Relaxed crystal structures

Zn4Be3Ge3O13 (P-43n), relaxed in r2SCAN:
{"group": "P-43n", "cell": {"a": 8.088}, "sites": [["Zn", "8e", 0.1451, 0.1451, 0.1451], ["Ge", "6c", 0.25, 0.5, 0], ["Be", "6d", 0.25, 0, 0.5], ["O", "2a", 0, 0, 0], ["O", "24i", 0.138, 0.125, 0.3884]]}

Zn3BeAl8O16 (P63mc), relaxed in r2SCAN:
{"group": "P6_3mc", "cell": {"a": 5.66, "c": 18.367}, "sites": [["Zn", "2a", 0, 0, 0.0954], ["Zn", "2b", "1/3", "2/3", 0.6573], ["Zn", "2b", "1/3", "2/3", 0.8439], ["Be", "2b", "1/3", "2/3", 0.3938], ["Al", "6c", 0.4986, 0.5014, -0.0005], ["Al", "6c", 0.1651, 0.8349, 0.2546], ["Al", "2b", "1/3", "2/3", 0.1276], ["Al", "2a", 0, 0, 0.3862], ["O", "2b", "1/3", "2/3", 0.5502], ["O", "6c", 0.1856, 0.8144, 0.0605], ["O", "6c", 0.4814, 0.5186, 0.1949], ["O", "2a", 0, 0, 0.2009], ["O", "6c", 0.8535, 0.1465, 0.314], ["O", "2b", "1/3", "2/3", 0.3089], ["O", "6c", 0.1785, 0.8215, 0.4381], ["O", "2b", "1/3", "2/3", 0.9489]]}

Zn4B6O13 (I-43m), relaxed in PBEsol:
{"group": "I-43m", "cell": {"a": 7.464}, "sites": [["Zn", "8c", 0.1525, 0.1525, 0.1525], ["B", "12d", 0.25, 0.5, 0], ["O", "2a", 0, 0, 0], ["O", "24g", 0.14, 0.14, 0.4146]]}

ZnAlBO4 (Pnma), relaxed in PBEsol:
{"group": "Pbnm", "cell": {"a": 4.347, "b": 9.971, "c": 5.681}, "sites": [["Al", "4a", 0, 0, 0], ["Zn", "4c", 0.9823, 0.2796, 0.25], ["B", "4c", 0.411, 0.0867, 0.25], ["O", "4c", 0.7403, 0.0777, 0.25], ["O", "4c", 0.2554, 0.446, 0.25], ["O", "8d", 0.2653, 0.1486, 0.0392]]}

Li2ZnGeO4 (Pmn21), relaxed in PBEsol:
{"group": "Pmn2_1", "cell": {"a": 6.217, "b": 5.486, "c": 5.034}, "sites": [["Li", "4b", 0.249, 0.3337, 0], ["Zn", "2a", 0.5, 0.8344, 0.0015], ["Ge", "2a", 0, 0.8309, 0.0055], ["O", "4b", 0.2318, 0.6745, 0.8903], ["O", "2a", 0, 0.1369, 0.8927], ["O", "2a", 0.5, 0.1696, 0.8571]]}

Zn2SiO4 (R-3), relaxed in PBEsol:
{"group": "R-3", "cell": {"a": 13.959, "c": 9.281}, "sites": [["Zn", "18f", 0.0169, 0.2097, 0.0843], ["Zn", "18f", 0.0225, 0.2144, 0.4184], ["Si", "18f", 0.2114, 0.1958, 0.2497], ["O", "18f", 0.1044, 0.2153, 0.2497], ["O", "18f", 0.3221, 0.319, 0.2516], ["O", "18f", 0.2077, 0.1254, 0.3939], ["O", "18f", 0.2062, 0.1285, 0.1027]]}

CdZn3B6O13 (R3m), relaxed in r2SCAN:
{"group": "R3m", "cell": {"a": 10.621, "c": 6.599}, "sites": [["Cd", "3a", 0, 0, 0.2765], ["Zn", "9b", 0.105, -0.105, -0.1119], ["B", "18c", 0.0003, 0.7493, 0.5019], ["O", "3a", 0, 0, -0.0465], ["O", "9b", 0.0941, -0.0941, 0.4725], ["O", "9b", 0.1855, -0.1855, 0.0934], ["O", "18c", -0.2826, -0.2798, -0.2793]]}

Zn3BeB6O13 (R3m), relaxed in PBEsol:
{"group": "R3m", "cell": {"a": 10.412, "c": 6.292}, "sites": [["Be", "3a", 0, 0, 0.3535], ["Zn", "9b", 0.096, -0.096, -0.088], ["B", "18c", -0.001, 0.7519, 0.498], ["O", "3a", 0, 0, 0.0583], ["O", "9b", 0.0853, -0.0853, 0.4548], ["O", "9b", 0.1837, -0.1837, 0.0841], ["O", "18c", -0.2709, -0.2733, -0.2721]]}
